Relaxed crystal structures

Hf5HgF2 (P3m1), relaxed in r2SCAN+rVV10:
{"group": "P3m1", "cell": {"a": 3.196, "c": 16.888}, "sites": [["Hg", "1a", 0, 0, 0], ["Hf", "1b", "1/3", "2/3", 0.1455], ["Hf", "1a", 0, 0, 0.2845], ["F", "1c", "2/3", "1/3", 0.3617], ["F", "1b", "1/3", "2/3", 0.4871], ["Hf", "1c", "2/3", "1/3", 0.5647], ["Hf", "1a", 0, 0, 0.7081], ["Hf", "1c", "2/3", "1/3", 0.8545]]}

HfF (R-3m), relaxed in r2SCAN+rVV10:
{"group": "R-3m", "cell": {"a": 3.196, "c": 21.299}, "sites": [["Hf", "6c", 0, 0, 0.1126], ["F", "6c", 0, 0, 0.3849]]}

Ti2Ta3HgF2 (C2/m), relaxed in r2SCAN+rVV10:
{"group": "C2/m", "cell": {"a": 4.856, "b": 3.123, "c": 17.752, "beta": 79.53}, "sites": [["Ta", "2a", 0, 0, 0], ["Ta", "4i", 0.4229, 0, 0.136], ["Ti", "4i", -0.0888, 0, 0.2651], ["F", "4i", 0.5256, 0, 0.3372], ["Hg", "2c", 0, 0, 0.5]]}

Ti2Ta3HgF2 (Cm), relaxed in r2SCAN+rVV10:
{"group": "Cm", "cell": {"a": 4.951, "b": 3.082, "c": 16.538, "beta": 92.15}, "sites": [["Ta", "2a", 0, 0, 0], ["Ta", "2a", 0.5198, 0, 0.1408], ["Hg", "2a", 0.1833, 0, 0.2907], ["Ti", "2a", 0.8524, 0, 0.4332], ["F", "2a", 0.5226, 0, 0.508], ["F", "2a", 0.1693, 0, 0.6474], ["Ti", "2a", 0.8411, 0, 0.7204], ["Ta", "2a", 0.4685, 0, 0.8568]]}

HgTi4WF4 (Cm), relaxed in r2SCAN+rVV10:
{"group": "Cm", "cell": {"a": 4.886, "b": 3.05, "c": 19.718, "beta": 80.4}, "sites": [["Hg", "2a", 0, 0, 0], ["F", "2a", 0.3014, 0, 0.1498], ["Ti", "2a", 0.6001, 0, 0.2141], ["Ti", "2a", -0.1244, 0, 0.3236], ["F", "2a", 0.1762, 0, 0.386], ["F", "2a", 0.737, 0, 0.5038], ["Ti", "2a", 0.0267, 0, 0.5686], ["W", "2a", 0.4404, 0, 0.6789], ["Ti", "2a", -0.1252, 0, 0.7889], ["F", "2a", 0.497, 0, 0.8553]]}

HgTi4TaF4 (Cm), relaxed in r2SCAN+rVV10:
{"group": "Cm", "cell": {"a": 5.067, "b": 2.987, "c": 19.982, "beta": 80.31}, "sites": [["Hg", "2a", 0, 0, 0], ["F", "2a", 0.2728, 0, 0.1474], ["Ti", "2a", 0.567, 0, 0.2104], ["Ti", "2a", -0.1669, 0, 0.3186], ["F", "2a", 0.1285, 0, 0.3801], ["F", "2a", 0.7117, 0, 0.4964], ["Ti", "2a", 0.0035, 0, 0.5582], ["Ta", "2a", 0.2807, 0, 0.6748], ["Ti", "2a", -0.1592, 0, 0.7916], ["F", "2a", 0.4668, 0, 0.8548]]}

HgTi4TaF4 (R3m), relaxed in r2SCAN+rVV10:
{"group": "R3m", "cell": {"a": 2.956, "c": 59.13}, "sites": [["Hg", "3a", 0, 0, 0], ["F", "3a", 0, 0, 0.3826], ["Ti", "3a", 0, 0, 0.7369], ["Ti", "3a", 0, 0, 0.1063], ["F", "3a", 0, 0, 0.4601], ["F", "3a", 0, 0, 0.1656], ["Ti", "3a", 0, 0, 0.5195], ["Ta", "3a", 0, 0, 0.8916], ["Ti", "3a", 0, 0, 0.5971], ["F", "3a", 0, 0, 0.2848]]}

Ti2HgB2F2 (P-3m1), relaxed in r2SCAN+rVV10:
{"group": "P-3m1", "cell": {"a": 2.986, "c": 11.379}, "sites": [["B", "2d", "1/3", "2/3", -0.0013], ["Ti", "2c", 0, 0, 0.1355], ["F", "2d", "1/3", "2/3", 0.2489], ["Hg", "1b", 0, 0, 0.5]]}

Ti3HgB2F2 (P3m1), relaxed in r2SCAN+rVV10:
{"group": "P3m1", "cell": {"a": 3.017, "c": 12.533}, "sites": [["Ti", "1a", 0, 0, 0], ["B", "1b", "1/3", "2/3", 0.1255], ["B", "1c", "2/3", "1/3", 0.1238], ["Ti", "1a", 0, 0, 0.2468], ["Hg", "1b", "1/3", "2/3", 0.4354], ["Ti", "1a", 0, 0, 0.6232], ["F", "1c", "2/3", "1/3", 0.7179], ["F", "1b", "1/3", "2/3", 0.8998]]}
